Relaxed point defects in GaIn7Al8As16 (P-4)

Each is one defect in a periodic cell, named by the atoms that it adds and removes. Nearby atoms may have rearranged, and its site needn't be the most stable one. Unless it was free, the lattice is the bulk crystal's, which may come from another functional.

One As vacancy (Al32As63Ga4In28, charge -3), loosely relaxed in r2SCAN:
127
Lattice="11.7217 0 0 0 11.7217 0 0 0 23.3808" pbc="T T T"
Al 2.917 2.914 0.039
Al 8.762 2.903 0.034
Al 2.908 8.764 0.031
Al 8.757 8.752 0.049
Ga 11.707 11.705 0.025
Ga 5.826 5.829 0.055
Ga 11.683 5.838 0.061
Ga 5.843 11.671 0.059
As 1.531 1.368 1.384
As 7.392 1.363 1.396
As 4.283 4.434 1.414
As 10.102 4.445 1.415
As 1.527 7.241 1.399
As 7.372 7.22 1.419
As 4.305 10.244 1.421
As 10.153 10.295 1.381
In 5.858 2.894 2.933
In 11.687 2.906 2.877
Al 2.896 5.851 2.94
In 11.673 8.753 2.902
Al 2.919 11.676 2.874
Al 8.762 11.665 2.89
Al 8.669 5.783 2.971
In 5.772 8.639 3.01
As 4.331 1.287 4.331
As 10.229 1.281 4.329
As 1.413 4.502 4.328
As 7.298 10.337 4.349
As 1.464 10.353 4.334
As 10.179 7.148 4.356
As 7.137 4.566 4.495
As 4.422 6.93 4.539
Al 0.046 0.027 5.793
In 8.744 2.931 5.767
In 3.29 3.291 5.841
Al 11.708 5.862 5.807
In 2.926 8.696 5.803
Al 5.839 11.718 5.785
In 8.679 8.69 5.887
Al 5.343 5.117 6.542
As 1.419 1.606 7.144
As 10.416 10.25 7.241
As 7.148 1.477 7.263
As 10.384 4.388 7.264
As 6.998 7.162 7.303
As 1.291 7.301 7.308
As 4.551 10.225 7.263
In 3.289 5.764 8.38
Al 5.92 3.304 8.451
In 2.962 0.097 8.643
In 8.81 0.038 8.671
Al 0.072 2.962 8.693
In 8.793 5.906 8.74
Al 0.03 8.822 8.715
Al 5.876 8.778 8.771
As 4.452 1.818 10.021
As 1.595 4.333 10.066
As 10.288 1.663 10.174
As 7.39 4.261 10.241
As 4.355 7.519 10.215
As 10.274 7.542 10.208
As 7.367 10.144 10.192
As 1.522 10.163 10.166
In 5.866 0.137 11.514
In 0.028 0.033 11.614
Al 2.955 2.984 11.585
In 0.091 5.888 11.555
In 5.875 5.914 11.606
Al 8.851 2.97 11.683
Al 8.807 8.833 11.682
Al 2.966 8.856 11.67
As 1.66 1.5 13.106
As 7.51 1.484 13.127
As 4.25 4.438 13.122
As 10.169 4.464 13.125
As 7.503 7.344 13.149
As 1.649 7.359 13.134
As 10.128 10.308 13.145
As 4.279 10.373 13.102
Al 2.95 0.046 14.61
Al 8.8 0.026 14.62
In 0.033 2.961 14.574
In 5.871 2.959 14.565
Al 2.949 5.889 14.609
Al 8.82 5.883 14.613
In 0.014 8.808 14.585
In 5.869 8.847 14.553
As 4.429 1.334 16.098
As 10.294 1.329 16.085
As 1.469 4.582 16.098
As 7.326 4.572 16.086
As 4.433 7.199 16.079
As 10.287 7.184 16.102
As 1.466 10.443 16.085
As 7.32 10.438 16.099
In 2.935 2.943 17.543
In 8.796 2.937 17.537
In 2.931 8.799 17.535
In 8.787 8.796 17.543
Al 0.006 0.009 17.594
Al 5.862 0.009 17.6
Al 0.004 5.867 17.601
Al 5.866 5.872 17.587
As 1.326 1.492 19.056
As 7.188 1.488 19.056
As 4.543 4.38 19.056
As 10.398 4.377 19.059
As 7.183 7.346 19.059
As 1.323 7.351 19.057
As 4.537 10.236 19.056
As 10.399 10.239 19.053
In 2.914 5.846 20.539
In 8.774 5.843 20.544
In 2.921 11.713 20.538
In 8.778 11.706 20.54
Al 5.847 2.915 20.553
Al 11.712 2.922 20.553
Al 5.844 8.775 20.553
Al 11.706 8.78 20.552
As 4.45 1.522 22.042
As 10.303 1.535 22.025
As 1.381 4.302 22.039
As 7.24 4.295 22.032
As 4.441 7.385 22.028
As 10.3 7.392 22.034
As 7.253 10.148 22.031
As 1.391 10.16 22.023

One As vacancy (Al32As63Ga4In28, charge +1), relaxed in r2SCAN:
127
Lattice="11.7217 0 0 0 11.7217 0 0 0 23.3808" pbc="T T T"
Ga 11.718 0.011 0.005
Al 2.921 2.943 0.001
Al 8.788 2.946 0.022
Al 2.923 8.834 0.032
Al 8.785 8.804 0.003
As 1.548 1.415 1.383
As 7.397 1.408 1.383
As 4.302 4.481 1.362
As 10.182 4.476 1.392
As 1.537 7.276 1.368
As 7.4 7.268 1.371
As 10.157 10.345 1.373
As 4.285 10.41 1.416
In 5.811 2.916 2.841
Al 2.902 5.859 2.835
Al 8.794 5.887 2.849
In 11.713 8.815 2.836
In 5.869 8.85 2.806
Al 8.78 0.015 2.864
Al 2.921 0.104 2.949
In 0.024 2.945 2.874
As 10.243 1.338 4.329
As 7.335 4.508 4.31
As 10.235 7.21 4.325
As 4.334 7.251 4.28
As 1.46 10.419 4.332
As 7.308 10.432 4.343
As 1.502 4.554 4.36
As 4.326 1.499 4.493
Al 6.027 6.118 5.534
Al 0.017 0.044 5.782
Al 5.814 0.032 5.787
In 8.829 2.955 5.825
Al 0.003 5.894 5.76
In 2.886 8.814 5.834
In 8.798 8.829 5.8
In 3.048 3.297 6.142
As 1.342 1.521 7.258
As 7.185 1.46 7.256
As 10.462 4.386 7.267
As 1.34 7.27 7.275
As 7.168 7.312 7.291
As 4.556 10.25 7.266
As 10.455 10.261 7.275
In 3.044 5.514 8.4
In 8.837 5.829 8.709
Al 0.025 8.749 8.743
In 2.891 11.691 8.696
Al 0.001 2.89 8.777
Al 5.813 8.759 8.751
In 8.807 11.675 8.756
Al 6.083 2.639 9.031
As 4.326 7.31 10.053
As 4.328 1.571 10.245
As 10.235 1.595 10.225
As 1.501 4.222 10.174
As 7.352 4.269 10.245
As 10.239 7.473 10.2
As 1.471 10.076 10.204
As 7.307 10.063 10.202
In 0.025 5.854 11.637
Al 2.928 8.691 11.609
Al 2.904 2.944 11.717
Al 8.805 2.905 11.72
In 5.813 5.878 11.683
Al 8.783 8.776 11.69
In 0 11.694 11.68
In 5.863 11.674 11.705
As 10.123 4.399 13.141
As 1.619 7.3 13.146
As 7.47 7.306 13.147
As 4.218 10.191 13.112
As 1.613 1.441 13.155
As 7.468 1.445 13.16
As 4.234 4.393 13.171
As 10.09 10.248 13.153
In 5.854 2.921 14.636
In 11.72 2.918 14.629
Al 8.792 5.846 14.628
Al 2.922 5.855 14.647
In 5.857 8.781 14.625
In 11.718 8.778 14.614
Al 2.928 11.686 14.616
Al 8.787 11.708 14.641
As 4.399 1.28 16.091
As 10.261 1.297 16.102
As 1.444 4.55 16.108
As 7.31 4.554 16.102
As 4.403 7.161 16.106
As 10.264 7.155 16.097
As 1.444 10.407 16.095
As 7.304 10.411 16.103
In 2.927 2.92 17.548
In 8.789 8.787 17.548
In 8.787 2.927 17.551
Al 5.858 5.862 17.606
Al 11.715 5.858 17.607
In 2.924 8.789 17.551
Al 5.855 11.718 17.606
Al 11.717 11.717 17.601
As 1.311 1.488 19.053
As 7.175 1.49 19.054
As 4.531 4.377 19.054
As 10.39 4.374 19.054
As 1.314 7.352 19.056
As 7.176 7.354 19.056
As 4.528 10.236 19.055
As 10.392 10.236 19.056
In 2.924 0.007 20.514
In 8.787 0.008 20.52
Al 5.858 2.937 20.541
Al 11.712 2.935 20.541
In 2.927 5.877 20.524
In 8.786 5.867 20.514
Al 5.853 8.8 20.543
Al 11.717 8.797 20.544
As 4.447 1.557 22.013
As 10.309 1.556 22.026
As 1.396 4.326 22.012
As 7.265 4.325 22.02
As 4.446 7.434 22.035
As 10.308 7.414 22.017
As 1.397 10.191 22.02
As 7.255 10.187 22.019
Ga 5.853 0.018 23.378
Ga 5.854 5.871 23.372
Ga 11.715 5.872 23.375

One As vacancy (Al32As63Ga4In28, charge -1), relaxed in r2SCAN:
127
Lattice="11.7217 0 0 0 11.7217 0 0 0 23.3808" pbc="T T T"
Ga 0 0.004 0.023
Ga 5.853 0.012 0.025
Al 2.926 2.94 0.026
Ga 5.85 5.846 0.024
Al 2.923 8.774 0.045
Al 8.781 8.783 0.026
Al 8.813 2.929 0.072
Ga 11.682 5.854 0.065
As 1.547 1.412 1.392
As 7.399 1.408 1.411
As 4.304 4.465 1.401
As 1.541 7.224 1.417
As 7.41 7.231 1.393
As 4.299 10.341 1.39
As 10.164 10.325 1.379
As 10.173 4.446 1.507
In 5.875 8.802 2.838
Al 2.927 0.031 2.89
Al 8.805 0.012 2.874
In 5.843 2.936 2.922
Al 2.913 5.824 2.943
In 11.692 8.77 2.863
In 0.124 2.966 3.003
Al 8.699 5.839 2.977
As 10.229 1.369 4.346
As 4.331 7.278 4.31
As 1.416 10.439 4.299
As 7.379 10.356 4.318
As 4.388 1.318 4.381
As 10.268 7.128 4.357
As 7.121 4.621 4.52
As 1.72 4.422 4.578
Al 11.72 0.049 5.791
In 8.737 2.975 5.817
Al 0.083 5.826 5.802
In 8.823 8.76 5.823
In 2.852 8.857 5.803
Al 5.881 11.664 5.751
Al 5.544 6.033 6.031
In 3.5 2.912 6.384
As 7.185 1.396 7.235
As 1.355 1.485 7.255
As 10.427 4.387 7.265
As 1.307 7.345 7.274
As 7.157 7.368 7.32
As 4.544 10.253 7.269
As 10.441 10.263 7.269
In 3.395 5.91 8.17
Al 5.591 2.75 8.495
In 8.843 0.024 8.725
Al 0.082 2.96 8.73
In 8.754 5.81 8.714
Al 11.704 8.766 8.743
In 2.863 11.663 8.741
Al 5.873 8.849 8.794
As 7.14 4.165 10.018
As 1.703 4.351 9.966
As 4.34 1.541 10.223
As 10.277 1.678 10.192
As 4.371 7.496 10.158
As 10.217 7.451 10.188
As 1.424 10.066 10.237
As 7.381 10.142 10.223
In 0.111 5.835 11.511
Al 2.913 2.969 11.608
Al 8.701 2.954 11.576
In 5.834 5.858 11.585
In 11.702 0.019 11.662
Al 2.925 8.768 11.67
Al 8.795 8.779 11.685
In 5.87 11.714 11.678
As 10.095 4.431 13.02
As 1.614 1.493 13.117
As 7.482 1.482 13.136
As 4.231 4.409 13.123
As 1.615 7.297 13.137
As 7.458 7.298 13.117
As 4.225 10.259 13.144
As 10.092 10.268 13.152
Al 2.921 0.022 14.609
Al 8.779 0.008 14.624
In 5.848 2.946 14.592
In 11.672 2.946 14.551
Al 2.923 5.849 14.622
Al 8.807 5.859 14.578
In 0.001 8.786 14.592
In 5.846 8.777 14.592
As 4.407 1.31 16.092
As 10.265 1.31 16.088
As 1.423 4.547 16.08
As 7.321 4.566 16.077
As 4.4 7.156 16.1
As 10.265 7.161 16.084
As 1.445 10.428 16.084
As 7.296 10.414 16.088
In 2.916 2.931 17.539
In 8.784 2.933 17.537
In 2.922 8.797 17.537
In 8.784 8.79 17.536
Al 11.716 0.003 17.595
Al 5.863 5.859 17.596
Al 11.712 5.859 17.594
Al 5.852 11.72 17.597
As 1.314 7.35 19.05
As 1.317 1.485 19.061
As 7.181 1.485 19.052
As 4.533 4.373 19.058
As 10.392 4.372 19.056
As 7.18 7.349 19.059
As 4.53 10.233 19.056
As 10.393 10.232 19.056
In 8.785 -0.001 20.532
In 2.914 5.86 20.533
In 8.785 5.857 20.532
In 2.926 11.717 20.534
Al 5.867 2.929 20.552
Al 11.715 2.931 20.553
Al 5.851 8.79 20.551
Al 11.717 8.788 20.553
As 10.311 1.547 22.035
As 4.45 1.553 22.024
As 1.379 4.321 22.042
As 7.279 4.304 22.046
As 4.45 7.401 22.032
As 10.309 7.401 22.034
As 1.403 10.167 22.039
As 7.254 10.176 22.034

One As vacancy (Al32As63Ga4In28, charge -2, atomic moments summing to 0.5 μB), relaxed in r2SCAN:
127
Lattice="11.7217 0 0 0 11.7217 0 0 0 23.3808" pbc="T T T"
Al 2.927 2.924 0.032
Al 8.774 2.913 0.041
Ga 5.834 5.838 0.035
Al 2.915 8.783 0.049
Al 8.767 8.764 0.043
Ga 11.715 11.713 0.02
Ga 11.699 5.847 0.058
Ga 5.849 11.679 0.061
As 1.548 1.379 1.384
As 7.393 1.376 1.406
As 4.294 4.448 1.41
As 10.123 4.453 1.427
As 1.545 7.243 1.414
As 7.378 7.224 1.408
As 10.159 10.307 1.38
As 4.309 10.272 1.455
Al 2.926 0.005 2.91
In 5.854 2.912 2.925
In 11.714 2.909 2.876
Al 2.925 5.854 2.945
In 11.69 8.77 2.886
Al 8.768 11.677 2.883
Al 8.685 5.808 2.954
In 5.793 8.64 2.996
As 10.247 1.283 4.322
As 1.425 4.53 4.345
As 10.187 7.166 4.341
As 7.295 10.35 4.342
As 1.472 10.368 4.338
As 4.333 1.364 4.403
As 7.18 4.551 4.486
As 4.439 6.939 4.554
Al 0.021 0.002 5.793
In 8.777 2.917 5.77
Al 11.688 5.876 5.805
In 2.931 8.714 5.799
Al 5.843 11.716 5.791
In 8.694 8.712 5.86
In 3.111 3.239 5.978
Al 5.57 5.246 6.49
As 7.192 1.439 7.246
As 1.349 1.54 7.213
As 10.389 4.388 7.267
As 7.056 7.206 7.328
As 1.257 7.339 7.276
As 4.549 10.231 7.264
As 10.398 10.239 7.252
In 3.169 5.718 8.271
Al 5.973 3.257 8.38
In 8.805 0.009 8.709
In 2.964 0.072 8.678
Al 0.031 2.952 8.727
Al 0.015 8.826 8.733
In 8.816 5.898 8.764
Al 5.854 8.778 8.775
As 4.464 1.83 9.988
As 1.571 4.319 10.065
As 4.326 7.444 10.136
As 10.265 1.643 10.195
As 7.37 4.254 10.209
As 10.274 7.538 10.222
As 7.339 10.126 10.207
As 1.51 10.151 10.178
In 5.853 0.139 11.523
In 0.021 0.023 11.639
Al 2.959 2.98 11.571
In 0.083 5.88 11.576
In 5.855 5.894 11.596
Al 2.957 8.804 11.638
Al 8.819 2.958 11.679
Al 8.794 8.822 11.691
As 1.663 1.499 13.095
As 7.491 1.48 13.132
As 4.244 4.427 13.117
As 10.149 4.451 13.113
As 1.645 7.347 13.139
As 7.482 7.328 13.133
As 4.268 10.34 13.069
As 10.116 10.297 13.149
Al 2.946 0.027 14.591
Al 8.794 0.023 14.622
In 0.027 2.956 14.569
In 5.86 2.956 14.578
Al 2.948 5.879 14.613
Al 8.808 5.877 14.607
In 0.009 8.802 14.593
In 5.864 8.84 14.553
As 4.419 1.319 16.089
As 10.292 1.327 16.081
As 1.463 4.575 16.094
As 7.322 4.569 16.087
As 4.428 7.195 16.079
As 10.279 7.176 16.096
As 1.464 10.441 16.079
As 7.316 10.432 16.094
In 2.935 2.939 17.542
In 8.796 2.936 17.536
In 2.932 8.802 17.535
In 8.788 8.795 17.542
Al 0.005 0.008 17.592
Al 5.86 0.007 17.595
Al 0.002 5.865 17.598
Al 5.866 5.873 17.591
As 1.325 1.492 19.057
As 7.187 1.488 19.053
As 4.542 4.38 19.059
As 10.399 4.376 19.057
As 7.185 7.349 19.062
As 1.322 7.355 19.053
As 4.539 10.238 19.057
As 10.4 10.238 19.054
In 8.783 5.849 20.538
In 2.917 5.858 20.535
In 2.926 11.718 20.533
In 8.783 11.713 20.535
Al 5.856 2.917 20.554
Al 11.715 2.927 20.553
Al 5.849 8.783 20.554
Al 11.713 8.784 20.554
As 4.456 1.524 22.043
As 10.307 1.541 22.03
As 1.389 4.309 22.039
As 7.253 4.301 22.033
As 4.441 7.402 22.035
As 10.308 7.396 22.039
As 1.4 10.166 22.029
As 7.257 10.159 22.033

One Ga vacancy (Al32As64Ga3In28, charge -3), relaxed in r2SCAN:
127
Lattice="11.7217 0 0 0 11.7217 0 0 0 23.3808" pbc="T T T"
Ga 0 5.86 0.004
Al 2.916 2.896 0.081
Al 8.806 8.823 0.081
As 1.516 1.295 1.222
As 10.206 10.424 1.222
As 7.436 1.388 1.347
As 4.285 10.332 1.348
As 10.172 4.441 1.363
As 4.315 4.486 1.37
As 7.407 7.232 1.369
As 1.55 7.279 1.362
In 0.089 2.842 2.711
In 11.632 8.876 2.711
Al 2.907 0.096 2.783
In 5.87 2.912 2.801
Al 8.81 5.847 2.845
Al 2.91 5.872 2.845
In 5.852 8.807 2.8
Al 8.814 11.623 2.783
As 4.412 1.315 4.331
As 10.262 1.3 4.26
As 1.442 4.531 4.302
As 7.331 4.531 4.319
As 4.39 7.189 4.318
As 10.279 7.188 4.303
As 1.459 10.419 4.26
As 7.309 10.405 4.331
Al 0 -0.001 5.738
In 8.819 2.901 5.739
In 2.902 8.819 5.739
Al 5.86 -0.001 5.798
In 2.926 2.934 5.751
Al 0 5.86 5.769
Al 5.86 5.86 5.773
In 8.795 8.785 5.751
As 1.299 1.471 7.252
As 7.18 1.478 7.268
As 4.554 4.385 7.262
As 10.417 4.378 7.259
As 1.303 7.342 7.26
As 7.167 7.335 7.263
As 4.541 10.242 7.268
As 10.421 10.249 7.252
In 2.922 0.002 8.708
Al 0.003 2.926 8.741
Al 5.864 2.93 8.743
In 2.929 5.866 8.704
In 8.792 5.854 8.705
Al 5.857 8.79 8.743
Al 11.718 8.794 8.741
In 8.799 11.718 8.708
As 4.382 1.619 10.212
As 10.247 1.619 10.216
As 1.478 4.242 10.211
As 7.339 4.24 10.216
As 4.381 7.48 10.216
As 10.242 7.478 10.211
As 1.474 10.102 10.216
As 7.339 10.101 10.212
In 0 -0.001 11.678
In 5.861 -0.001 11.675
Al 2.93 2.93 11.698
Al 8.792 2.928 11.701
In 0 5.86 11.676
In 5.86 5.86 11.676
Al 2.929 8.792 11.701
Al 8.791 8.79 11.698
As 1.62 1.455 13.165
As 7.479 1.456 13.167
As 4.242 4.403 13.164
As 10.104 4.402 13.167
As 1.617 7.319 13.167
As 7.48 7.317 13.164
As 4.242 10.264 13.167
As 10.101 10.265 13.165
In -0.001 2.923 14.648
In 5.857 2.928 14.647
In 0.001 8.797 14.648
In 5.864 8.791 14.648
Al 8.794 0.001 14.66
Al 2.93 5.858 14.656
Al 8.792 5.862 14.656
Al 2.927 11.719 14.66
As 4.402 1.305 16.12
As 10.272 1.299 16.126
As 1.459 4.545 16.114
As 7.317 4.552 16.117
As 4.405 7.168 16.117
As 10.263 7.175 16.114
As 1.449 10.421 16.126
As 7.319 10.415 16.12
In 2.908 2.906 17.612
In 8.791 2.923 17.601
Al 0 5.86 17.612
Al 5.861 5.86 17.625
In 2.931 8.796 17.601
In 8.814 8.813 17.612
Al 5.861 11.72 17.631
Al 0 -0.001 17.663
As 1.308 1.481 19.113
As 7.196 1.458 19.076
As 4.535 4.373 19.063
As 10.41 4.381 19.056
As 1.312 7.338 19.056
As 7.187 7.346 19.064
As 10.413 10.238 19.112
As 4.526 10.261 19.075
In 8.879 0.082 20.643
Al 5.859 2.912 20.551
Al 11.636 2.897 20.623
In 2.917 5.86 20.552
In 8.805 5.859 20.552
Al 0.085 8.822 20.623
Al 5.863 8.807 20.551
In 2.843 11.637 20.643
As 4.439 1.545 22.01
As 1.406 4.299 22.029
As 7.256 4.311 22.017
As 4.465 7.409 22.016
As 10.315 7.42 22.029
As 7.283 10.175 22.011
As 10.441 1.467 22.16
As 1.28 10.252 22.159
Al 8.845 2.891 23.296
Al 2.877 8.829 23.295
Ga 5.86 -0.001 23.37
Ga 5.86 5.86 23.374

One Ga vacancy (Al32As64Ga3In28, charge -2, atomic moments summing to 0.5 μB), relaxed in r2SCAN:
127
Lattice="11.7217 0 0 0 11.7217 0 0 0 23.3808" pbc="T T T"
Al 2.925 2.909 0.01
Ga 0 5.859 0
As 1.561 1.361 1.311
As 7.422 1.407 1.339
As 1.563 7.265 1.348
As 4.293 10.317 1.34
As 10.151 10.348 1.317
As 4.312 4.476 1.362
As 10.162 4.452 1.35
As 7.413 7.249 1.363
Al 2.933 0.043 2.812
In 0.045 2.888 2.754
In 5.865 2.92 2.806
Al 2.914 5.864 2.839
Al 8.809 5.855 2.837
In 5.852 8.803 2.804
In 11.691 8.832 2.758
Al 8.788 11.693 2.814
As 4.411 1.32 4.328
As 10.259 1.316 4.286
As 1.456 4.536 4.311
As 7.331 4.539 4.309
As 4.392 7.182 4.309
As 10.267 7.187 4.307
As 1.468 10.41 4.286
As 7.316 10.399 4.322
Al 0 -0.001 5.754
Al 5.864 -0.001 5.795
In 2.928 2.931 5.767
In 8.807 2.918 5.759
Al 0.001 5.862 5.773
Al 5.861 5.86 5.772
In 2.916 8.802 5.758
In 8.794 8.79 5.768
As 1.301 1.469 7.256
As 7.176 1.477 7.266
As 4.557 4.388 7.26
As 10.418 4.385 7.259
As 1.305 7.338 7.261
As 7.165 7.332 7.26
As 4.548 10.243 7.264
As 10.422 10.251 7.256
In 2.925 -0.001 8.715
Al 0.002 2.928 8.742
Al 5.863 2.931 8.745
In 2.93 5.863 8.712
In 8.792 5.857 8.713
Al 5.859 8.79 8.745
Al 11.72 8.793 8.743
In 8.798 11.72 8.716
As 4.384 1.619 10.211
As 10.248 1.62 10.216
As 1.477 4.241 10.21
As 7.339 4.24 10.215
As 4.384 7.48 10.215
As 10.244 7.479 10.211
As 1.475 10.1 10.215
As 7.338 10.101 10.211
In 0 -0.001 11.682
In 5.861 -0.001 11.678
Al 2.929 2.929 11.698
Al 8.792 2.929 11.702
In 0 5.859 11.678
In 5.861 5.86 11.68
Al 2.93 8.79 11.702
Al 8.792 8.791 11.699
As 1.621 1.456 13.166
As 7.479 1.456 13.167
As 4.24 4.401 13.165
As 10.103 4.403 13.168
As 1.619 7.317 13.168
As 7.482 7.319 13.165
As 4.242 10.264 13.167
As 10.1 10.264 13.166
In -0.001 2.925 14.645
In 5.856 2.927 14.646
In 0.001 8.794 14.645
In 5.865 8.793 14.645
Al 8.793 0.001 14.659
Al 2.929 5.856 14.657
Al 8.792 5.863 14.656
Al 2.928 11.719 14.659
As 4.402 1.304 16.122
As 10.273 1.298 16.123
As 1.456 4.546 16.119
As 7.314 4.555 16.116
As 4.407 7.165 16.115
As 10.265 7.172 16.119
As 1.448 10.421 16.123
As 7.318 10.416 16.123
In 2.906 2.904 17.605
In 8.791 2.927 17.586
Al 5.86 5.859 17.62
Al 11.72 5.858 17.617
In 2.93 8.792 17.586
In 8.815 8.815 17.604
Al 5.859 11.72 17.629
Al -0.001 11.72 17.652
As 1.307 1.474 19.112
As 7.191 1.471 19.067
As 4.532 4.372 19.061
As 10.409 4.37 19.061
As 1.313 7.344 19.058
As 7.188 7.347 19.06
As 10.414 10.243 19.111
As 4.525 10.25 19.07
Al 5.859 2.919 20.541
In 2.918 5.862 20.537
In 8.801 5.854 20.534
Al 5.858 8.799 20.539
In 8.871 0.095 20.614
Al 11.632 2.877 20.618
Al 0.091 8.836 20.612
In 2.846 11.625 20.621
As 4.445 1.531 21.995
As 1.394 4.303 22.011
As 7.255 4.316 22.011
As 4.465 7.404 22.011
As 10.329 7.411 22.005
As 7.271 10.19 21.99
As 10.431 1.45 22.18
As 1.28 10.261 22.178
Al 8.837 2.899 23.288
Al 2.883 8.823 23.287
Ga 5.859 -0.001 23.372
Ga 5.862 5.862 23.357
Al 8.793 8.805 23.373

One Al vacancy (Al31As64Ga4In28, charge -3), loosely relaxed in r2SCAN:
127
Lattice="11.7217 0 0 0 11.7217 0 0 0 23.3808" pbc="T T T"
Ga 5.86 0.002 -0.002
Al 2.931 2.931 0.004
Al 8.791 2.932 0.004
Ga 0.001 5.86 -0.002
Al 2.931 8.792 0.003
Al 8.792 8.792 0.004
As 1.551 1.397 1.377
As 7.41 1.398 1.376
As 4.311 4.465 1.377
As 10.173 4.464 1.377
As 1.552 7.257 1.375
As 7.411 7.258 1.375
As 4.309 10.327 1.376
As 10.171 10.326 1.375
Al 2.932 0.002 2.88
Al 8.792 0.003 2.874
In 0.003 2.934 2.877
In 5.859 2.929 2.877
Al 2.929 5.861 2.879
Al 8.79 5.86 2.874
In 0.004 8.795 2.871
In 5.859 8.79 2.871
As 4.386 1.324 4.35
As 10.244 1.326 4.344
As 1.476 4.54 4.349
As 7.339 4.538 4.344
As 4.384 7.187 4.346
As 10.246 7.187 4.338
As 1.477 10.399 4.347
As 7.337 10.399 4.338
Al 0.007 0.012 5.824
Al 5.855 5.854 5.824
Al 11.716 5.868 5.826
Al 5.867 11.718 5.826
In 2.931 2.933 5.877
In 8.792 2.932 5.868
In 2.931 8.793 5.869
In 8.792 8.794 5.851
As 1.297 1.465 7.303
As 7.16 1.466 7.304
As 4.564 4.402 7.302
As 10.422 4.399 7.304
As 1.31 7.317 7.302
As 7.168 7.325 7.291
As 4.552 10.269 7.302
As 10.416 10.263 7.291
In 8.8 0.013 8.791
In 3.003 0.09 8.835
Al 5.794 2.871 8.836
Al 0.065 2.996 8.837
In 2.859 5.776 8.836
In 8.782 5.852 8.792
Al 0.006 8.798 8.781
Al 5.856 8.789 8.782
As 10.271 1.626 10.243
As 7.312 4.238 10.243
As 4.385 7.465 10.218
As 10.268 7.471 10.241
As 1.476 10.123 10.218
As 7.315 10.117 10.243
As 4.185 1.841 10.359
As 1.675 4.025 10.358
In 5.76 0.122 11.575
In 0.1 5.744 11.575
Al 8.792 2.932 11.712
Al 2.93 8.793 11.689
Al 8.791 8.793 11.696
In 0.086 0.062 11.769
In 5.775 5.803 11.768
As 1.79 1.582 13.024
As 4.072 4.282 13.022
As 1.628 7.291 13.139
As 4.232 10.295 13.138
As 7.447 1.466 13.156
As 10.135 4.399 13.157
As 7.486 7.306 13.151
As 10.095 10.279 13.15
In 0.087 2.846 14.523
In 5.772 3.016 14.524
Al 2.843 0.041 14.576
Al 8.773 0.015 14.615
Al 3.017 5.821 14.575
Al 8.81 5.85 14.616
In 0.008 8.777 14.564
In 5.852 8.809 14.565
As 4.405 1.297 16.066
As 10.277 1.304 16.083
As 1.454 4.565 16.065
As 7.304 4.559 16.083
As 4.427 7.176 16.095
As 10.284 7.161 16.095
As 1.434 10.407 16.097
As 7.3 10.424 16.094
In 2.93 2.932 17.48
In 8.791 2.932 17.49
In 2.931 8.792 17.508
In 8.79 8.792 17.502
Al 5.842 0.016 17.572
Al 0.019 5.846 17.572
Al 5.874 5.871 17.58
Al 11.707 11.713 17.58
As 1.321 1.492 19.032
As 7.182 1.497 19.035
As 4.54 4.37 19.031
As 10.401 4.365 19.035
As 1.324 7.35 19.043
As 7.19 7.359 19.049
As 4.537 10.234 19.043
As 10.392 10.225 19.048
In 2.927 0.005 20.487
In 8.784 0.004 20.489
Al 0.001 2.927 20.52
Al 5.86 2.935 20.519
In 2.934 5.856 20.487
In 8.798 5.859 20.488
Al 0 8.787 20.526
Al 5.86 8.797 20.527
As 4.456 1.548 22.006
As 10.314 1.545 22.007
As 1.406 4.314 22.006
As 7.269 4.317 22.006
As 4.454 7.406 22.006
As 10.316 7.404 22.01
As 1.406 10.178 22.006
As 7.267 10.179 22.01
Ga 0 0 23.378
Ga 5.862 5.861 23.378
